Relaxed structures: Sc2S2Se

Hydrostatic pressure was applied to Sc2S2Se. The atoms and the lattice relaxed at each pressure.

Sc2S2Se (I-4m2), at 1.5 GPa, relaxed in LDA:
{"group": "I-4m2", "cell": {"a": 3.744, "c": 15.951}, "sites": [["S", "4f", 0, 0.5, 0.0924], ["Sc", "2b", 0, 0, 0.5], ["Sc", "2c", 0, 0.5, 0.25], ["Se", "2d", 0, 0.5, 0.75]]}

Sc2S2Se (I-4m2), at 3 GPa, relaxed in LDA:
{"group": "I-4m2", "cell": {"a": 3.715, "c": 15.904}, "sites": [["S", "4f", 0, 0.5, 0.0929], ["Sc", "2b", 0, 0, 0.5], ["Sc", "2c", 0, 0.5, 0.25], ["Se", "2d", 0, 0.5, 0.75]]}

Sc2S2Se (I-4m2), at 6 GPa, relaxed in LDA:
{"group": "I-4m2", "cell": {"a": 3.664, "c": 15.815}, "sites": [["S", "4f", 0, 0.5, 0.0936], ["Sc", "2b", 0, 0, 0.5], ["Sc", "2c", 0, 0.5, 0.25], ["Se", "2d", 0, 0.5, 0.75]]}
